Relaxed crystal structures

Cu2AsSe3 (Fdd2), relaxed in r2SCAN:
{"group": "Fdd2", "cell": {"a": 7.589, "b": 26.436, "c": 10.649}, "sites": [["Cu", "8a", 0, 0, 0], ["Cu", "8a", 0, 0, 0.4919], ["Cu", "16b", 0.009, 0.1609, 0.9944], ["As", "16b", 0.0091, 0.323, 0.9789], ["Se", "16b", -0.0036, 0.0725, 0.363], ["Se", "16b", -0.0026, 0.4205, 0.3864], ["Se", "16b", 0.0059, 0.2393, 0.8766]]}

CuAu2Hg2 (I4/mmm), relaxed in r2SCAN:
{"group": "I4/mmm", "cell": {"a": 2.874, "c": 23.165}, "sites": [["Cu", "2a", 0, 0, 0], ["Au", "4e", 0, 0, 0.4244], ["Hg", "4e", 0, 0, 0.1859]]}

CuAu2Zn (Fm-3m), relaxed in r2SCAN:
{"group": "Fm-3m", "cell": {"a": 6.216}, "sites": [["Cu", "4a", 0, 0, 0], ["Zn", "4b", 0.5, 0.5, 0.5], ["Au", "8c", 0.25, 0.25, 0.25]]}

Pd2CuHg2 (I4/mmm), relaxed in r2SCAN:
{"group": "I4/mmm", "cell": {"a": 3.015, "c": 18.673}, "sites": [["Cu", "2a", 0, 0, 0], ["Pd", "4e", 0, 0, 0.4204], ["Hg", "4e", 0, 0, 0.1811]]}

Pd2CuHg2 (Cmmm), relaxed in r2SCAN:
{"group": "Cmmm", "cell": {"a": 3.016, "b": 18.73, "c": 3.033}, "sites": [["Cu", "2a", 0, 0, 0], ["Pd", "4j", 0, 0.4212, 0.5], ["Hg", "4i", 0, 0.1796, 0]]}

Pt2CuHg2 (Cmmm), relaxed in LDA:
{"group": "Cmmm", "cell": {"a": 2.893, "b": 18.954, "c": 2.946}, "sites": [["Cu", "2a", 0, 0, 0], ["Pt", "4j", 0, 0.4198, 0.5], ["Hg", "4i", 0, 0.1832, 0]]}

Pd2Cu3Hg2 (Cmmm), relaxed in r2SCAN:
{"group": "Cmmm", "cell": {"a": 2.951, "b": 24.573, "c": 2.994}, "sites": [["Cu", "2a", 0, 0, 0], ["Cu", "4j", 0, 0.4471, 0.5], ["Pd", "4i", 0, 0.115, 0], ["Hg", "4j", 0, 0.3048, 0.5]]}

CuAu2Hg2 (Cmmm), relaxed in r2SCAN:
{"group": "Cmmm", "cell": {"a": 3.091, "b": 19.302, "c": 3.119}, "sites": [["Cu", "2a", 0, 0, 0], ["Au", "4j", 0, 0.4222, 0.5], ["Hg", "4i", 0, 0.1843, 0]]}

Pt4Cu3Hg2 (Cmmm), relaxed in r2SCAN:
{"group": "Cmmm", "cell": {"a": 2.917, "b": 32.268, "c": 2.946}, "sites": [["Cu", "2a", 0, 0, 0], ["Pt", "4j", 0, 0.4514, 0.5], ["Cu", "4i", 0, 0.0973, 0], ["Pt", "4j", 0, 0.354, 0.5], ["Hg", "4i", 0, 0.2088, 0]]}

Pd2Cu5Hg2 (Cmmm), relaxed in r2SCAN:
{"group": "Cmmm", "cell": {"a": 2.923, "b": 30.016, "c": 2.995}, "sites": [["Cu", "2a", 0, 0, 0], ["Cu", "4j", 0, 0.4557, 0.5], ["Cu", "4i", 0, 0.0876, 0], ["Pd", "4j", 0, 0.3612, 0.5], ["Hg", "4i", 0, 0.2048, 0]]}

Pd2Cu3Hg2 (I4mm), relaxed in r2SCAN:
{"group": "I4mm", "cell": {"a": 3.02, "c": 22.941}, "sites": [["Cu", "2a", 0, 0, 0], ["Cu", "2a", 0, 0, 0.5557], ["Cu", "2a", 0, 0, 0.1106], ["Pd", "2a", 0, 0, 0.676], ["Hg", "2a", 0, 0, 0.2585], ["Pd", "2a", 0, 0, 0.8414], ["Hg", "2a", 0, 0, 0.4247]]}

Pd2Cu3Hg2 (Cmcm), relaxed in r2SCAN:
{"group": "Cmcm", "cell": {"a": 3.025, "b": 47.274, "c": 2.986}, "sites": [["Hg", "4c", 0, 0.0283, 0.25], ["Pd", "4c", 0, 0.4307, 0.25], ["Hg", "4c", 0, 0.1099, 0.25], ["Pd", "4c", 0, 0.3497, 0.25], ["Cu", "4c", 0, 0.1821, 0.25], ["Cu", "4c", 0, 0.2912, 0.25], ["Cu", "4c", 0, 0.2364, 0.25]]}
